Relaxed structures: amorphous Si75Sr25 oxynitride with 19% N

A learned potential made each cell by melting and quenching, and DFT then relaxed it at 0 K.

A cell of the glass, with its volume free (N12O50Si29Sr10), relaxed in r2SCAN+rVV10:
101
Lattice="11.3801 0 0 0 11.3801 0 0 0 11.3801" pbc="T T T"
Sr 5.16 3.02 0.089
O 7.351 6.473 0.252
O 0.992 2.782 0.595
Sr 4.676 9.81 0.582
Sr 2.259 7.027 0.685
O 9.658 0.85 1.063
Si 2.32 3.646 1.105
O 9.254 7.63 1.726
O 0.497 8.054 1.687
O 3.326 2.575 1.79
Si 7.839 6.877 1.752
O 4.149 7.823 1.872
O 6.055 3.745 2.139
N 2.087 4.918 2.175
O 6.703 7.85 2.321
Si 9.29 1.42 2.529
Si 10.567 8.217 2.522
O 3.29 10.604 2.519
O 7.928 5.565 2.749
N 8.653 2.982 2.804
Sr 1.757 0.991 2.909
O 10.293 9.808 2.942
Si 7.346 4.056 2.993
O 10.935 4.533 3.11
Si 5.226 7.769 3.058
O 10.713 1.856 3.29
O 8.534 0.289 3.361
Si 1.119 4.762 3.502
Sr 4.208 4.301 3.605
Si 10.058 3.348 3.733
N 5.292 9.329 3.913
O 5.184 6.481 4.026
O 10.524 7.503 4.005
Si 3.771 10.144 3.986
Si 9.246 10.361 4.048
O 1.581 3.341 4.35
O 8.047 9.32 4.285
O 6.938 3.996 4.625
O 1.198 5.979 4.58
O 3.717 0.243 4.824
O 2.787 9.11 4.773
Si 6.592 9.567 5.002
Si 0.069 7.012 5.231
O 4.988 2.503 5.281
O 9.758 3.734 5.285
O 9.942 10.769 5.456
O 6.536 11.123 5.491
Sr 6.82 6.361 5.8
O 1.184 10.704 5.814
Si 1.224 2.743 5.931
Si 6.343 3.193 5.95
Si 3.996 1.35 5.986
N 0.001 1.689 6.119
O 10.354 6.098 6.164
Si 1.9 9.256 6.161
Si 11.207 0.075 6.273
N 0.709 8.049 6.346
O 6.65 8.636 6.292
O 2.682 2.188 6.388
O 7.259 1.928 6.549
Si 10.547 4.509 6.496
O 0.761 4.19 6.606
Si 6.496 0.492 6.905
N 6.231 4.255 7.2
N 4.856 0.808 7.349
N 2.881 9.21 7.533
O 5.001 6.617 7.582
O 10.924 10.879 7.844
O 9.866 4.194 7.936
Sr 2.364 6.639 7.892
O 7.254 11.075 8.115
Si 5.154 5.131 8.203
Sr 9.939 8.244 8.185
Sr 5.671 8.748 8.43
N 3.622 4.573 8.489
Sr 7.796 2.979 8.794
O 7.673 7.4 9.034
Si 4.464 0.956 9.095
Si 2.852 9.661 9.119
O 11.012 6.284 9.233
O 1.235 3.505 9.339
Si 10.147 4.972 9.414
Si 0.09 11.099 9.36
Si 2.88 3.523 9.501
O 4.074 10.742 9.501
O 1.483 10.409 9.645
N 3.343 1.962 9.735
O 6.054 5.248 9.687
Si 7.029 0.036 9.78
N 5.968 1.321 9.824
O 8.578 5.106 9.844
Si 7.382 6.191 10.037
N 11.145 1.222 10.116
O 3.208 8.428 10.131
O 8.43 0.845 10.175
O 10.286 10.354 10.321
Si 0.337 2.776 10.469
O 10.438 3.78 10.499
O 6.71 10.065 10.535
Si 9.812 0.457 10.896
O 2.984 4.276 11.1

A cell of the glass, with its volume free (N12O52Si30Sr10), relaxed in r2SCAN+rVV10:
104
Lattice="11.3498 0 0 0 11.3498 0 0 0 11.3498" pbc="T T T"
Si 5.736 2.686 0.041
N 4.856 6.276 0.033
Si 3.215 6.754 0.009
O 10.326 3.218 0.202
Sr 1.339 3.843 0.44
Sr 0.248 7.725 0.438
O 10.921 10.092 0.473
O 6.191 10.38 0.467
O 6.94 7.884 0.886
O 4.134 0.493 1.071
Si 2.651 1.061 1.342
Si 5.955 6.634 1.295
Si 7.05 9.421 1.338
Si 7.276 4.073 1.391
O 9.962 0.944 1.534
O 2.587 6.215 1.48
O 8.64 9.779 1.482
Si 10.011 2.6 1.635
Si 9.985 10.689 1.663
N 6.032 2.775 1.758
N 6.994 5.559 2.027
O 1.783 11.169 2.026
N 8.47 3.054 2.186
N 2.503 2.432 2.304
O 4.893 7.165 2.454
O 11.245 3.116 2.61
Si 7.211 2.02 2.743
O 7.543 0.412 2.84
O 11.244 6.688 2.787
Si 3.349 6.859 2.797
O 6.553 9.363 2.921
O 2.609 8.275 3.047
N 10.786 10.277 3.11
Si 1.257 2.627 3.431
Si 0.929 11.065 3.388
Sr 8.205 7.121 3.537
Si 7.226 10.496 3.866
O 0.753 1.167 4.079
O 3.314 5.943 4.143
Sr 4.285 3.252 4.196
O 6.754 2.304 4.309
O 4.199 10.054 4.291
Si 11.166 6.659 4.372
Si 2.872 9.171 4.376
O 8.539 9.653 4.392
Si 10.17 9.654 4.575
O 1.63 10.168 4.553
O 1.751 3.443 4.714
O 9.941 5.659 4.847
O 10.548 8.121 4.858
N 6.377 11.114 5.187
O 8.772 0.952 5.409
O 1.059 6.338 5.406
Si 7.186 1.228 5.488
O 3.997 1.104 5.624
Si 2.69 6.49 5.614
O 2.967 8.124 5.608
Si 4.675 10.985 5.572
O 10.675 10.581 5.793
O 7.779 6.713 5.932
O 8.285 4.071 6.011
Si 8.903 5.58 6.12
N 5.535 4.286 6.34
Sr 1.586 1.726 6.484
Si 9.711 0.283 6.598
Si 6.951 3.613 6.837
O 6.817 1.94 6.88
N 3.342 5.963 7.032
O 4.447 10.187 6.951
Sr 5.826 7.837 7.157
O 10.523 1.419 7.341
Si 4.337 4.624 7.461
O 9.79 5.685 7.517
O 8.745 10.668 7.475
O 3.316 3.423 7.879
Sr 1.168 5.055 8.246
Sr 4.607 1.137 8.313
O 7.54 3.748 8.395
O 9.295 8.12 8.41
O 2.112 0.646 8.616
Si 8.44 9.522 8.626
O 6.911 9.175 8.668
Sr 2.643 9.52 8.797
Si 9.484 6.588 8.899
N 5.319 5.063 8.967
Sr 9.532 2.376 9.421
O 0.799 2.917 9.382
Si 6.972 4.794 9.511
O 8.011 6.054 9.481
O 0.374 9.306 9.522
Si 1.245 1.393 9.734
O 10.738 6.293 9.864
O 9.167 10.243 9.93
O 11.166 0.584 9.993
O 4.222 10.653 10.006
Si 10.777 10.36 10.19
O 2.804 5.478 10.3
Si 4.417 4.944 10.377
N 5.894 1.341 10.489
O 2.533 8.077 10.912
N 6.952 3.966 11.019
Si 5.082 0.007 11.13
O 4.286 3.506 11.111
O 1.955 1.436 11.225

A cell of the glass, with its volume free (N12O52Si30Sr10), relaxed in r2SCAN+rVV10:
104
Lattice="11.3848 0 0 0 11.3848 0 0 0 11.3848" pbc="T T T"
Si 10.624 10.446 0.063
Si 10.266 2.192 0.291
Sr 6.98 2.183 0.447
O 0.294 3.056 0.4
O 10.643 0.628 0.529
O 7.821 7.607 0.459
O 2.845 2.683 0.589
Sr 0.892 5.97 0.577
Si 2.166 9.614 0.576
O 8.214 4.935 0.792
Si 6.457 8.352 1.123
O 9.994 9.559 1.256
O 2.691 10.889 1.43
Si 1.522 2.895 1.507
O 5.403 9.674 1.462
O 9.439 2.667 1.649
O 1.854 8.347 1.559
O 5.602 7.089 1.736
O 6.96 0.478 2.065
Si 8.778 4.132 2.118
O 1.303 1.569 2.403
N 1.596 4.149 2.535
Si 9.2 9.012 2.533
N 7.499 9.161 2.485
Si 6.333 10.469 2.541
Si 1.908 0.103 2.721
O 10.048 4.934 2.788
O 9.511 7.432 2.857
N 7.499 3.536 2.994
N 3.239 6.549 3.024
O 0.626 10.548 3.008
Si 2.051 7.823 3.134
Si 4.951 6.637 3.155
N 0.773 6.608 3.34
O 5.348 5.083 3.441
Si 2.071 5.386 3.472
Si 10.485 6.331 3.542
Sr 8.39 1.332 3.824
O 9.851 9.645 3.91
O 5.413 10.773 3.89
Si 6.659 4.421 4.1
N 2.744 0.169 4.186
O 5.496 7.477 4.433
N 2.475 8.764 4.389
Si 11.057 10.665 4.379
O 10.541 0.792 4.466
Sr 0.432 2.706 4.726
Si 4.297 0.033 4.847
O 7.683 5.492 4.833
O 2.403 4.891 5.024
O 10.058 6.179 5.121
Sr 7.816 8.084 5.118
Si 2.164 10.179 5.202
O 7.809 10.466 5.192
O 9.611 3.508 5.435
O 4.8 1.416 5.527
O 6.083 3.68 5.47
Si 9.04 4.981 5.727
N 0.601 10.32 5.766
Sr 3.855 7.726 6.042
O 7.34 1.446 6.098
N 3.713 10.383 6.19
Si 5.933 2.292 6.286
Si 7.581 11.229 6.533
Si 2.212 4.894 6.625
O 1.705 3.358 6.949
O 0.905 5.857 6.917
N 8.594 5.125 7.342
O 6.198 10.653 7.28
N 3.47 5.483 7.581
Si 4.599 10.562 7.633
O 8.728 11.276 7.645
O 8.019 7.821 7.747
N 5.817 2.655 7.897
Sr 6.088 5.09 7.945
O 11.295 1.76 8.031
Sr 11.042 10.753 8.024
Sr 8.942 2.498 8.075
Si 8.786 6.504 8.292
Si 0.94 2.906 8.357
Si 0.303 5.879 8.43
O 10.405 6.814 8.529
O 4.484 9.166 8.515
O 4.265 0.45 8.574
O 0.185 4.298 8.878
Si 5.414 1.543 9.09
Si 3.078 5.881 9.172
O 2.11 2.465 9.399
O 1.536 6.482 9.382
Sr 7.647 9.843 9.435
O 4.175 6.937 9.715
O 6.622 0.808 9.839
O 8.097 6.048 9.751
Si 4.461 8.511 10.043
O 9.863 10.234 10.077
O 4.685 2.485 10.266
O 3.147 4.683 10.295
O 9.277 2.45 10.467
Si 3.183 3.052 10.454
O 5.885 8.582 10.763
O 3.212 9.149 10.824
O 0.804 10.001 11.182
Si 8.636 6.3 11.314
O 10.204 6.474 11.353

A cell of the glass, with its volume free (N12O50Si29Sr10), relaxed in r2SCAN+rVV10:
101
Lattice="11.2472 0 0 0 11.2472 0 0 0 11.2472" pbc="T T T"
Si 9.476 10.104 0.003
O 6.421 5.169 0.121
O 7.902 10.056 0.225
Si 6.68 3.578 0.325
O 9.369 5.128 0.254
O 2.688 0.641 0.38
Sr 0.533 4.242 0.364
O 5.225 2.899 0.684
O 10.485 9.699 1.2
O 7.737 3.24 1.464
O 3.903 9.442 1.54
O 0.703 1.92 1.553
Si 2.041 1.109 1.839
Sr 6.094 10.631 1.801
Sr 9.614 1.656 2.157
Si 4.741 2.925 2.223
O 0.447 7.711 2.357
N 3.392 1.936 2.534
Sr 8.685 5.29 2.536
O 10.879 4.205 2.629
Si 10.598 8.884 2.578
O 4.789 4.463 2.809
O 9.139 8.266 2.944
Si 3.189 9.791 2.906
N 1.882 10.952 2.866
O 8.356 10.883 2.988
N 5.729 1.911 3.263
O 1.673 5.727 3.372
N 6.577 8.86 3.591
Si 8.122 9.432 3.641
Si 1.367 7.289 3.664
O 4.301 10.813 3.722
Si 4.217 1.19 3.838
Si 0.743 4.414 3.766
N 2.674 8.372 3.815
O 11.033 9.771 3.861
O 1.879 3.316 4.131
O 8.493 2.404 4.197
Si 0.994 10.763 4.337
Si 6.919 2.484 4.351
Si 5.101 4.955 4.363
O 5.652 6.484 4.5
O 6.567 4.096 4.683
Si 5.855 8.101 4.863
O 0.448 7.388 5.003
O 0.312 0.761 5.066
O 11.166 4.631 5.15
O 8.644 9.579 5.221
N 3.807 1.845 5.408
Si 2.864 3.395 5.463
N 3.981 4.634 5.51
Si 2.969 8.681 5.535
O 4.591 8.88 5.505
O 2.029 10.121 5.541
O 6.545 1.487 5.663
Sr 9.255 0.724 5.857
N 9.253 6.953 6.141
O 6.81 7.951 6.268
Si 8.406 8.362 6.292
Si 10.912 7.108 6.408
Si 5.125 1.583 6.477
Si 0.424 4.26 6.669
O 2.66 7.654 6.676
N 1.863 3.415 6.834
Sr 7.294 5.424 6.816
Sr 1.709 0.83 7.118
O 10.391 3.262 7.117
O 4.731 0.182 7.222
N 0.381 5.82 7.376
O 5.551 2.651 7.689
O 8.653 9.232 7.681
Sr 3.34 5.617 7.793
N 11.187 8.27 7.764
O 8.153 2.324 7.935
N 10.481 11.183 8.178
Si 9.464 3.203 8.424
Si 10.169 9.518 8.358
O 5.78 5.496 8.687
Si 0.515 6.913 8.719
Si 6.722 2.195 8.755
O 8.97 4.679 8.838
Si 4.758 0.14 8.865
O 6.317 0.67 9.183
O 3.623 1.226 9.253
O 1.899 6.872 9.515
Sr 6.929 9.11 9.489
O 4.626 9.963 9.492
Si 10.764 0.866 9.553
O 1.138 0.995 9.612
O 10.273 2.466 9.602
O 10.609 6.508 9.814
O 7.856 6.721 9.834
O 9.855 9.202 9.946
O 7.013 3.012 10.081
Si 9.192 5.792 10.079
Si 6.249 6.157 10.073
Si 2.471 1.646 10.359
O 5.428 7.462 10.456
O 2.356 3.197 10.569
Sr 3.295 8.444 10.735
O 10.006 0.383 10.923

A cell of the glass, with its volume free (N12O51Si30Sr9), relaxed in r2SCAN+rVV10:
102
Lattice="11.1031 0 0 0 11.1031 0 0 0 11.1031" pbc="T T T"
O 6.257 0.091 0.106
Si 0.668 7.669 0.095
O 1.589 6.32 0.272
O 9.286 5.874 0.359
O 4.134 5.967 0.369
O 0.331 3.727 0.471
Si 8.174 4.623 0.612
O 1.628 1.441 0.934
Si 5.569 5.816 1.132
Sr 4.207 8.943 1.2
O 5.117 1.993 1.421
O 10.892 7.986 1.354
N 10.099 1.587 1.512
Si 0.391 2.431 1.495
Si 8.671 2.426 1.459
Si 6.078 0.662 1.718
O 5.899 7.213 1.828
O 7.585 1.294 2.04
N 8.472 4.018 2.179
O 5.381 4.605 2.233
Sr 10.34 10.314 2.234
Si 4.86 3.084 2.622
Sr 10.694 5.574 2.617
O 0.806 3.215 2.825
O 2.538 8.56 2.819
N 5.59 10.576 2.757
O 3.248 3.137 2.873
Sr 6.828 8.507 3.662
O 5.688 2.607 3.905
Si 2.021 2.992 3.982
O 9.191 9.194 4.001
O 0.398 7.664 4.25
Si 1.986 8.165 4.233
O 1.507 1.333 4.314
O 9.972 0.825 4.376
Sr 7.072 4.899 4.392
O 9.066 6.621 4.369
Sr 4.115 0.496 4.651
Sr 7.636 1.306 4.742
Si 9.907 7.947 4.711
O 1.23 4.265 4.811
O 5.537 6.849 4.852
O 2.764 6.943 5.027
Si 0.146 1.143 5.213
O 3.163 2.785 5.276
O 2.129 9.458 5.25
Si 4.235 6.643 5.723
O 4.169 5.084 6.213
O 0.095 2.364 6.27
O 6.961 3.257 6.253
Si 0.568 3.931 6.271
O 10.225 8.446 6.322
O 6.149 10.929 6.317
O 0.305 10.883 6.355
Si 3.425 3.693 6.565
O 8.722 10.725 6.645
N 10.475 4.985 6.726
Si 1.948 10.169 6.716
O 3.027 0.212 6.842
Si 10.122 9.933 6.975
O 4.158 7.59 7.059
O 7.403 8.494 7.1
O 1.964 4.049 7.246
Si 7.255 10.154 7.16
O 4.512 2.832 7.467
Sr 1.089 6.811 7.466
Si 6.127 3.243 7.591
N 1.617 9.209 8.014
Si 9.724 4.57 8.151
O 9.091 3.077 8.259
O 6.064 4.626 8.411
Sr 4.683 0.444 8.592
O 10.116 9.856 8.585
O 6.684 2.166 8.73
Si 4.365 7.602 8.682
Si 7.144 8.305 8.744
N 8.565 5.633 8.909
N 6.898 10.014 8.888
N 5.984 7.126 9.047
O 3.169 6.497 9.136
O 11.034 4.62 9.215
Si 8.215 2.364 9.417
Si 6.826 5.647 9.371
N 4.083 9.059 9.444
Si 2.462 9.479 9.433
N 8.667 0.779 9.619
O 0.993 2.135 9.565
O 10.836 7.293 9.845
O 8.319 7.952 9.806
O 2.583 0.014 9.93
Si 9.83 10.709 9.933
Si 9.321 6.699 10.042
Si 0.916 3.692 10.073
O 2.46 4.223 10.135
Si 7.508 10.789 10.291
Si 1.372 0.89 10.539
Si 2.86 5.73 10.551
O 0.127 10.954 10.641
O 1.742 8.807 10.757
N 8.309 3.094 10.931
N 6.734 5.339 11.067
O 8.793 10.005 11.054

A cell of the glass, with its volume free (N12O50Si29Sr10), relaxed in r2SCAN+rVV10:
101
Lattice="11.147 0 0 0 11.147 0 0 0 11.147" pbc="T T T"
Si 4.93 1.67 0.056
Sr 2.41 9.448 0.173
O 1.472 0.336 0.278
N 9.609 7.776 0.267
Si 1.635 4.334 0.454
Si 6.664 4.07 0.614
Si 8.406 6.577 0.744
O 5.81 0.537 0.888
N 9.722 1.584 0.87
O 7.099 7.469 0.986
Si 10.176 9.231 1.049
N 3.597 2.011 1.055
O 0.165 4.48 1.153
O 2.772 4.54 1.603
N 5.614 4.989 1.572
O 0.482 9.032 1.636
O 7.432 3.041 1.668
O 4.177 9.72 1.867
Si 8.806 2.157 2.057
O 9.073 5.762 2.06
O 9.024 9.735 2.111
Si 5.202 10.888 2.225
Si 10.319 4.696 2.38
Si 4.179 4.763 2.462
Sr 5.356 7.65 2.588
Si 3.531 2.009 2.701
O 6.577 10.179 2.752
O 9.566 3.365 2.951
O 8.323 0.989 3.182
O 2.015 1.826 3.212
Si 8.136 10.52 3.228
O 4.557 0.821 3.277
O 4.241 3.32 3.359
O 0.061 5.319 3.576
O 4.079 5.895 3.61
Sr 1.35 9.135 3.814
Sr 7.295 4.966 3.883
O 6.938 7.391 4.348
O 0.258 0.077 4.425
Si 1.287 1.273 4.555
O 8.298 9.777 4.652
Si 10.874 5.964 5.013
O 0.192 7.472 5.078
Si 7.311 8.596 5.343
O 2.586 0.743 5.446
O 0.616 2.483 5.417
O 9.244 5.656 5.382
Sr 4.572 2.191 5.657
O 5.958 9.481 5.7
O 6.654 3.454 5.759
N 3.095 9.104 5.767
O 2.773 3.79 6.236
N 0.188 4.978 6.394
Sr 3.917 5.935 6.438
Si 1.224 3.592 6.508
Si 2.625 10.589 6.494
O 9.167 3.229 6.605
O 8.072 7.976 6.642
Si 4.612 9.183 6.616
Sr 10.335 0.632 6.726
Si 9.654 4.785 6.74
Si 7.587 2.899 6.931
O 7.602 1.287 7.138
Sr 0.889 8.163 7.26
O 1.22 10.545 7.258
N 4.113 10.776 7.368
O 4.935 7.907 7.513
O 0.823 2.885 7.936
N 8.721 10.241 7.867
O 5.023 2.138 8.083
O 8.926 5.334 8.074
O 2.356 6.545 8.147
Si 8.469 8.627 8.095
Si 7.714 0.248 8.426
O 7.222 3.469 8.412
O 4.947 4.784 8.506
Si 4.706 0.582 8.61
O 9.948 7.964 8.562
Si 5.658 3.439 8.929
O 6.176 11.077 8.985
O 7.469 8.24 9.282
Si 0.263 2.674 9.45
O 10.874 1.128 9.451
O 9.974 3.439 9.605
Si 9.156 4.829 9.644
Sr 5.657 6.804 9.584
Si 2.3 6.779 9.714
O 8.315 0.829 9.845
O 0.941 7.833 9.944
O 10.389 5.818 10.016
Si 10.494 7.414 10.002
N 3.863 0.901 10.052
O 3.53 7.526 10.417
O 1.861 5.496 10.546
Si 9.787 0.731 10.646
N 1.533 2.914 10.599
N 5.815 3.015 10.607
N 7.913 5.141 10.854
O 9.975 10.246 10.91
Si 2.428 1.492 11.021
Sr 7.359 9.747 11.089
